Relaxed structures from a DFT study of a stack of SiO2 on 3C-SiC(001)

They can include metastable forms and reference structures, such as a clean host or a free molecule. Learned potentials proposed many of the starting structures, and made any amorphous part.

A periodic cell (C78H4O73Si115), relaxed in r2SCAN:
270
Lattice="11.1075 0 0 0 11.1075 0 -0.1106 0.0159 25.7535" pbc="T T T"
O 9.469 7.992 0.012
O 4.944 9.199 0.018
Si 0.573 4.377 0.497
Si 3.506 5.711 0.482
Si 7.895 4.889 0.553
Si 5.773 7.927 0.599
Si 8.611 9.248 0.598
Si 2.716 1.565 0.667
Si 10.991 0.105 0.817
Si 6.669 1.002 0.756
Si 9.388 2.439 0.818
Si 5.161 3.36 0.828
Si 10.236 6.852 0.833
Si 1.489 8.865 0.759
Si 4.193 10.294 0.899
C 2.074 5.063 1.559
C 4.608 6.84 1.607
C 6.476 4.297 1.734
C 7.201 8.565 1.668
C 1.269 0.94 1.762
C 8.046 1.681 1.849
C 3.826 2.525 1.823
C 10.646 3.427 1.768
C 8.924 5.935 1.764
C 0.404 7.758 1.812
C 9.71 10.261 1.779
C 5.505 0.045 1.879
C 2.873 9.447 1.867
Si 2.923 3.839 2.797
Si 5.532 5.585 2.764
Si 1.272 6.402 2.778
Si 8.035 7.249 2.798
Si 3.757 8.095 2.815
Si 8.882 0.406 2.902
Si 0.417 2.192 2.863
Si 7.253 3.014 2.898
Si 9.789 4.692 2.874
Si 10.601 8.998 2.891
Si 6.38 9.834 2.858
Si 2.07 10.744 2.922
Si 4.659 1.298 2.954
C 10.214 1.297 3.936
C 4.228 4.721 3.872
C 11.087 5.566 3.912
C 6.769 6.43 3.912
C 2.519 7.237 3.918
C 9.318 8.108 3.927
C 5.069 8.958 3.91
C 3.362 0.452 4.006
C 5.95 2.172 3.985
C 1.675 3.026 3.958
C 8.521 3.858 3.98
C 0.779 9.864 3.968
C 7.63 10.664 3.989
Si 9.367 2.571 5.046
Si 5.074 3.455 5.023
Si 0.816 4.296 5.034
Si 7.64 5.151 5.023
Si 3.379 5.98 5.007
Si 10.207 6.841 5.008
Si 5.923 7.696 5.019
Si 1.655 8.546 5.011
Si 8.487 9.387 5.048
Si 4.222 10.246 5.034
Si 11.049 0.028 5.051
Si 6.789 0.862 5.055
Si 2.513 1.743 5.062
C 1.228 0.88 6.139
C 8.08 1.714 6.126
C 3.801 2.594 6.132
C 10.644 3.436 6.133
C 6.357 4.301 6.112
C 2.097 5.143 6.118
C 8.927 5.996 6.116
C 4.644 6.845 6.109
C 0.375 7.699 6.102
C 7.204 8.54 6.131
C 2.933 9.4 6.114
C 9.774 10.256 6.122
C 5.501 11.109 6.131
Si 8.928 0.429 7.21
Si 4.65 1.295 7.213
Si 0.38 2.154 7.232
Si 7.217 3.006 7.194
Si 2.941 3.866 7.217
Si 9.779 4.715 7.215
Si 5.499 5.572 7.201
Si 1.233 6.424 7.2
Si 8.074 7.271 7.218
Si 3.784 8.124 7.204
Si 10.638 8.981 7.202
Si 6.361 9.829 7.219
Si 2.079 10.692 7.213
C 3.356 0.445 8.309
C 10.202 1.278 8.304
C 5.947 2.15 8.284
C 1.662 3.016 8.319
C 8.495 3.846 8.295
C 4.22 4.723 8.293
C 11.066 5.576 8.305
C 6.779 6.41 8.294
C 2.495 7.287 8.294
C 9.372 8.131 8.303
C 5.066 8.979 8.3
C 0.797 9.837 8.303
C 7.661 10.681 8.298
Si 6.816 0.865 9.366
Si 2.509 1.734 9.408
Si 9.348 2.554 9.385
Si 5.087 3.436 9.364
Si 0.804 4.298 9.406
Si 7.632 5.124 9.377
Si 3.345 6.005 9.371
Si 10.225 6.86 9.405
Si 5.926 7.692 9.376
Si 1.64 8.562 9.402
Si 8.53 9.411 9.399
Si 4.21 10.264 9.388
Si 11.046 11.107 9.409
C 5.527 0.022 10.418
C 8.926 5.979 10.434
C 7.245 8.533 10.433
C 1.199 0.869 10.488
C 8.094 1.687 10.493
C 3.82 2.613 10.465
C 10.621 3.408 10.467
C 6.355 4.257 10.478
C 2.075 5.189 10.492
C 4.615 6.845 10.452
C 0.386 7.735 10.543
C 2.904 9.413 10.495
C 9.796 10.257 10.554
Si 4.694 1.307 11.503
Si 2.953 3.92 11.546
Si 9.747 4.689 11.51
Si 5.473 5.567 11.522
Si 8.091 7.243 11.524
Si 6.387 9.828 11.46
Si 0.359 2.15 11.59
Si 7.233 2.952 11.566
Si 1.218 6.452 11.644
Si 3.765 8.116 11.56
Si 2.056 10.722 11.578
Si 8.941 0.431 11.66
Si 10.645 8.99 11.701
C 3.4 0.487 12.532
C 6.768 6.412 12.54
C 5.1 9 12.498
C 1.699 3.022 12.568
C 8.471 3.846 12.625
C 10.993 5.537 12.594
C 7.626 10.612 12.629
C 5.981 2.092 12.691
C 4.207 4.765 12.694
C 9.352 8.039 12.735
C 10.182 1.334 12.841
C 2.499 7.29 12.833
C 0.804 9.922 12.834
Si 5.985 7.756 13.542
Si 4.247 10.287 13.513
Si 2.67 1.822 13.607
Si 0.782 4.26 13.596
Si 7.487 5.078 13.621
Si 6.635 0.62 13.731
Si 5.086 3.43 13.667
Si 9.958 6.555 13.773
Si 8.364 9.272 13.752
Si 9.425 2.801 13.851
Si 3.612 6.143 13.904
Si 1.862 8.768 13.878
Si 0.199 0.273 13.97
O 3.859 2.624 14.439
O 6.281 4.281 14.439
O 4.878 7.034 14.432
O 3.18 9.542 14.437
O 5.33 11.034 14.424
O 1.552 1.064 14.488
O 10.749 3.513 14.458
H 1.71 4.887 14.493
O 8.633 5.852 14.462
O 7.095 8.5 14.467
H 9.217 9.765 14.819
O 7.535 0.611 15.07
O 10.869 6.579 15.1
O 8.557 2.799 15.247
O 1.178 8.589 15.33
O 3.204 5.732 15.427
O 10.664 0.057 15.463
Si 7.895 1.673 16.214
Si 0.441 7.491 16.224
Si 10.558 0.749 16.934
Si 2.647 5.572 16.925
O 6.567 2.05 17.041
O 0.204 2.176 16.967
O 2.088 4.061 16.954
H 5.917 9.607 16.972
O 1.436 6.626 17.149
O 10.447 8.176 17.143
O 8.988 1.051 17.208
Si 1.168 3.1 17.858
O 5.94 9.575 17.932
O 5.709 4.267 17.962
O 3.699 5.861 18.118
O -0.028 10.903 18.127
O 6.091 6.916 18.194
Si 6.078 2.761 18.413
O 8.248 8.339 18.413
O 2.148 2.051 18.604
Si 5.218 5.644 18.645
Si 9.764 7.873 18.571
Si 6.668 8.346 18.686
O 0.319 4.074 18.837
O 9.814 6.277 18.87
O 4.788 2.035 19.121
O 7.37 2.805 19.387
Si 10.614 10.453 19.614
Si 3.282 2.182 19.738
Si 10.542 5.099 19.715
O 10.54 8.818 19.659
O 9.11 10.98 19.869
O 5.433 5.483 20.24
O 3.117 3.668 20.334
O 6.448 8.563 20.28
O 9.447 4.16 20.452
O 0.453 0.052 20.721
Si 8.169 3.206 20.737
O 0.37 5.945 20.732
O 6.672 0.022 20.877
O 2.853 1.185 20.946
O 2.045 8.242 20.871
O 4.308 9.752 21.117
Si 8.259 0.272 21.173
Si 5.911 9.733 21.263
Si 1.528 6.795 21.441
O 8.571 1.83 21.494
O 2.881 5.915 21.46
O 7.173 4.019 21.691
Si 5.904 4.994 21.708
Si 1.587 0.552 21.765
Si 3.18 4.375 21.779
Si 3.018 9.134 21.858
O 4.664 4.202 22.379
O 8.716 10.391 22.399
O 2.158 10.344 22.495
O 6.294 6.252 22.605
O 2.095 3.838 22.822
O 6.328 9.481 22.818
O 0.993 1.551 22.919
O 1.123 7.03 23.006
O 3.474 8.173 23.082
O 8.204 7.803 23.327
Si 7.866 9.393 23.363
Si 1.449 2.808 23.862
Si 7.109 6.735 23.89
Si 2.385 7.367 23.969
O 2.968 6.076 24.702
O 0.381 3.577 24.813
O 7.714 5.584 24.829
O 6.06 7.359 24.923
O 8.086 9.875 24.893
O 2.471 2.4 25.036
O 2 8.232 25.227
H 7.046 0.239 25.411
O 10.058 1.269 25.739
O 5.768 2.222 25.717
O 8.511 3.562 25.706
O 4.345 4.51 25.718
O 10.887 5.77 25.693
O 3.331 0.286 25.75
O 0.529 10.069 25.75

A periodic cell (C78H4O73Si115), relaxed in HSE06:
270
Lattice="11.1075 0 0 0 11.1075 0 -0.1106 0.0159 25.7535" pbc="T T T"
O 3.443 0.263 0.025
O 10.168 1.254 0.014
O 9.467 7.992 0.038
O 4.941 9.192 0.046
O 0.635 10.058 0.026
Si 0.574 4.377 0.511
Si 3.508 5.71 0.509
Si 7.894 4.884 0.572
Si 5.774 7.925 0.62
Si 8.606 9.247 0.617
Si 2.714 1.554 0.689
Si 10.987 0.106 0.844
Si 6.668 1 0.779
Si 9.386 2.439 0.841
Si 5.158 3.355 0.849
Si 1.481 8.864 0.778
Si 10.232 6.85 0.855
Si 4.193 10.289 0.924
C 2.071 5.062 1.576
C 4.609 6.836 1.627
C 7.2 8.564 1.688
C 1.268 0.937 1.784
C 3.822 2.521 1.841
C 10.648 3.427 1.783
C 6.474 4.296 1.75
C 8.919 5.933 1.782
C 0.4 7.757 1.832
C 9.704 10.26 1.797
C 5.505 0.043 1.899
C 8.044 1.682 1.87
C 2.869 9.441 1.884
Si 2.919 3.838 2.809
Si 5.531 5.583 2.778
Si 1.27 6.399 2.791
Si 8.033 7.248 2.813
Si 3.756 8.09 2.829
Si 8.879 0.406 2.918
Si 0.416 2.191 2.877
Si 7.25 3.015 2.912
Si 9.787 4.691 2.886
Si 10.597 8.997 2.906
Si 6.379 9.832 2.873
Si 2.067 10.74 2.936
Si 4.656 1.296 2.969
C 10.213 1.297 3.945
C 4.226 4.719 3.881
C 11.085 5.565 3.922
C 6.767 6.428 3.923
C 2.516 7.234 3.929
C 9.314 8.107 3.937
C 5.066 8.956 3.92
C 3.359 0.45 4.017
C 5.947 2.172 3.996
C 1.673 3.026 3.969
C 8.519 3.858 3.99
C 0.775 9.862 3.978
C 7.627 10.663 4.002
Si 5.07 3.455 5.03
Si 0.814 4.296 5.041
Si 7.638 5.151 5.03
Si 3.377 5.978 5.014
Si 10.204 6.839 5.014
Si 5.92 7.695 5.026
Si 1.653 8.543 5.016
Si 4.22 10.244 5.041
Si 11.047 0.028 5.058
Si 6.785 0.862 5.063
Si 2.511 1.742 5.069
Si 9.365 2.571 5.053
Si 8.484 9.385 5.056
C 1.225 0.88 6.142
C 8.078 1.714 6.129
C 3.798 2.593 6.135
C 10.642 3.435 6.137
C 6.354 4.301 6.115
C 2.095 5.142 6.122
C 8.925 5.996 6.12
C 4.641 6.844 6.113
C 0.373 7.698 6.104
C 7.201 8.539 6.135
C 2.93 9.399 6.117
C 9.772 10.256 6.125
C 5.498 11.108 6.134
Si 8.926 0.429 7.209
Si 4.647 1.294 7.213
Si 0.378 2.154 7.232
Si 7.215 3.007 7.193
Si 2.938 3.865 7.217
Si 9.777 4.715 7.215
Si 5.496 5.572 7.201
Si 1.23 6.424 7.199
Si 8.072 7.27 7.219
Si 3.782 8.123 7.204
Si 10.636 8.98 7.202
Si 6.358 9.828 7.219
Si 2.076 10.692 7.212
C 3.353 0.444 8.305
C 10.2 1.278 8.3
C 5.944 2.15 8.279
C 1.659 3.016 8.315
C 8.492 3.847 8.291
C 4.217 4.724 8.289
C 11.063 5.577 8.301
C 6.777 6.41 8.29
C 2.492 7.288 8.29
C 9.369 8.132 8.299
C 5.062 8.979 8.296
C 0.794 9.837 8.299
C 7.659 10.68 8.293
Si 6.814 0.865 9.357
Si 2.505 1.734 9.401
Si 9.345 2.554 9.377
Si 5.085 3.436 9.355
Si 0.801 4.298 9.398
Si 7.629 5.125 9.369
Si 3.342 6.006 9.363
Si 10.223 6.862 9.398
Si 5.923 7.693 9.369
Si 1.637 8.563 9.394
Si 8.528 9.413 9.392
Si 4.205 10.263 9.381
Si 11.043 11.107 9.401
C 5.524 0.023 10.405
C 8.923 5.981 10.421
C 4.611 6.846 10.44
C 7.242 8.534 10.422
C 1.195 0.87 10.477
C 8.092 1.687 10.481
C 3.817 2.614 10.453
C 10.618 3.409 10.456
C 6.352 4.256 10.466
C 2.071 5.191 10.48
C 0.383 7.737 10.533
C 2.9 9.413 10.485
C 9.793 10.258 10.544
Si 6.384 9.83 11.445
Si 4.692 1.308 11.486
Si 7.23 2.951 11.55
Si 2.951 3.921 11.528
Si 9.744 4.691 11.494
Si 5.471 5.568 11.504
Si 8.089 7.245 11.511
Si 3.761 8.115 11.546
Si 8.939 0.434 11.646
Si 0.355 2.151 11.577
Si 1.216 6.455 11.63
Si 2.051 10.722 11.564
Si 10.642 8.992 11.688
C 3.396 0.487 12.511
C 1.696 3.025 12.548
C 6.765 6.413 12.52
C 5.097 9.001 12.478
C 8.469 3.846 12.603
C 10.988 5.542 12.575
C 7.622 10.616 12.611
C 5.978 2.091 12.669
C 4.205 4.767 12.671
C 9.348 8.041 12.719
C 10.18 1.335 12.825
C 2.497 7.29 12.814
C 0.801 9.924 12.817
Si 5.982 7.757 13.52
Si 4.243 10.287 13.49
Si 2.669 1.824 13.581
Si 5.083 3.431 13.638
Si 0.78 4.266 13.572
Si 7.484 5.077 13.596
Si 6.626 0.623 13.711
Si 8.358 9.276 13.729
Si 9.426 2.805 13.828
Si 9.951 6.557 13.756
Si 3.613 6.14 13.88
Si 1.86 8.769 13.855
Si 0.2 0.277 13.954
O 3.859 2.625 14.408
O 10.75 3.515 14.432
O 6.277 4.28 14.407
O 8.627 5.851 14.436
O 4.873 7.036 14.405
O 7.092 8.501 14.441
O 3.176 9.543 14.412
O 5.325 11.034 14.398
O 1.553 1.067 14.461
H 1.71 4.901 14.464
H 9.209 9.783 14.794
O 7.517 0.627 15.052
O 10.855 6.588 15.085
O 8.559 2.802 15.22
O 1.173 8.586 15.302
O 3.218 5.71 15.398
O 10.672 0.068 15.451
Si 7.895 1.686 16.191
Si 0.447 7.489 16.204
Si 10.559 0.76 16.921
O 2.089 4.068 16.941
Si 2.665 5.571 16.898
O 6.58 2.072 17.032
O 0.214 2.18 16.969
H 5.926 9.585 16.954
O 1.463 6.633 17.108
O 10.466 8.161 17.145
O 8.99 1.064 17.178
Si 1.177 3.11 17.851
O 5.961 9.573 17.911
O 5.736 4.276 17.989
O 3.717 5.855 18.09
O -0.049 10.917 18.124
O 6.095 6.924 18.193
Si 6.093 2.762 18.413
O 8.259 8.327 18.407
O 2.165 2.073 18.597
Si 5.227 5.654 18.648
Si 9.777 7.872 18.571
Si 6.68 8.35 18.679
O 0.332 4.085 18.831
O 9.832 6.282 18.889
O 4.798 2.036 19.108
O 7.38 2.785 19.39
Si 10.607 10.466 19.614
Si 3.296 2.179 19.733
Si 10.554 5.095 19.72
O 10.54 8.834 19.651
O 9.108 10.988 19.896
O 5.426 5.516 20.247
O 6.459 8.579 20.268
O 3.141 3.651 20.359
O 9.464 4.14 20.439
O 0.453 0.064 20.712
Si 8.177 3.204 20.733
O 0.377 5.927 20.75
O 6.67 0.02 20.904
O 2.858 1.169 20.923
O 2.046 8.221 20.89
O 4.314 9.727 21.134
Si 8.255 0.276 21.198
Si 5.916 9.725 21.271
O 8.557 1.836 21.514
O 2.884 5.898 21.476
Si 1.534 6.774 21.461
O 7.19 4.051 21.661
Si 5.918 5.016 21.704
Si 1.592 0.555 21.752
Si 3.204 4.364 21.796
Si 3.013 9.125 21.867
O 4.693 4.21 22.382
O 8.712 10.398 22.425
O 2.155 10.345 22.48
O 6.312 6.257 22.621
O 6.338 9.462 22.82
O 1.01 1.56 22.907
O 2.136 3.827 22.852
O 1.127 7.005 23.022
O 3.455 8.179 23.104
O 8.214 7.802 23.353
Si 7.869 9.39 23.381
Si 1.459 2.802 23.873
Si 7.118 6.735 23.912
Si 2.376 7.365 23.99
O 2.984 6.096 24.735
O 0.398 3.586 24.822
O 7.708 5.578 24.85
O 6.075 7.364 24.948
O 8.076 9.871 24.912
O 2.457 2.373 25.055
O 1.959 8.227 25.236
H 7.056 0.234 25.44
O 5.767 2.218 25.741
O 8.509 3.559 25.729
O 4.335 4.504 25.745
O 10.881 5.768 25.718
